Relaxed point defects in SnIn4S6Se2 (Cm)

Each is one defect in a periodic cell, named by the atoms that it adds and removes. Nearby atoms may have rearranged, and its site needn't be the most stable one. Unless it was free, the lattice is the bulk crystal's, which may come from another functional.

One interstitial Ag atom (AgIn24S36Se12Sn6), relaxed in r2SCAN+rVV10 with the lattice free:
79
Lattice="4.3785 0 -12.5072 2.1209 11.4748 -25.0391 -2.1209 11.4748 25.0391" pbc="T T T"
S 5.331 9.433 -29.664
S 5.35 13.491 -29.672
S 4.138 11.469 -26.628
Ag 4.62 15.297 -24.476
Se 3.264 9.493 -23.564
Se 3.207 13.322 -23.494
In 4.374 11.397 -22.062
S 2.149 11.461 -20.508
In 4.342 7.651 -19.565
In 4.341 15.297 -19.586
In 2.159 11.457 -18.047
S 4.504 3.822 -17.162
S 4.494 11.478 -17.153
S 4.494 19.116 -17.153
S 4.293 7.676 -17.072
S 4.337 15.297 -17.081
Sn 2.095 7.656 -15.476
Sn 2.178 15.297 -15.538
Se 3.144 9.614 -14.057
Se 3.17 5.724 -14.041
Se 3.174 13.377 -14.037
Se 3.174 17.217 -14.037
Sn 4.339 7.703 -12.494
S 2.271 7.661 -10.944
S 2.418 15.297 -10.886
S 2.198 3.822 -10.795
S 2.187 11.48 -10.804
S 2.187 19.114 -10.804
In 3.293 9.555 -9.585
In 3.293 21.039 -9.585
In 3.216 1.884 -9.528
In 3.216 5.761 -9.528
In 3.35 13.327 -9.528
In 3.35 17.267 -9.528
S 1.135 5.616 -7.856
S 1.169 9.664 -7.862
S 1.156 13.271 -7.89
S 1.156 17.323 -7.89
In 2.198 3.822 -6.268
In 2.162 11.492 -6.268
In 2.162 19.102 -6.268
S 3.229 5.628 -4.633
S 3.21 9.686 -4.625
S 3.227 13.266 -4.623
S 3.227 17.328 -4.623
In 1.018 1.834 -3.017
In 1.018 5.81 -3.017
In 1.048 9.557 -2.96
In 1.062 13.398 -2.964
In 1.062 17.196 -2.964
In 1.048 21.037 -2.96
S 2.178 3.822 -1.857
S 2.175 11.475 -1.703
S 2.175 19.119 -1.703
S 2.017 7.65 -1.589
S 2.074 15.297 -1.613
Sn 0.078 15.297 0.015
Se 1.086 5.797 1.545
Se 1.144 9.626 1.475
Se 1.176 13.333 1.484
Se 1.176 17.261 1.484
In 2.235 15.297 2.937
In 2.253 7.723 2.978
S 0.028 7.658 4.531
S 0.039 15.297 4.532
S -0.13 3.822 4.642
S -0.126 11.451 4.669
S -0.126 19.143 4.669
In 2.221 11.469 5.474
In 0.038 7.662 6.992
In 0.046 15.297 6.994
S 2.172 11.443 7.967
Sn -0.025 11.463 9.563
Se 1.023 9.505 10.982
Se 1.05 13.395 10.998
Sn 2.218 11.416 12.545
S 0.15 11.458 14.095
S -0.952 9.455 17.177
S -0.986 13.503 17.183
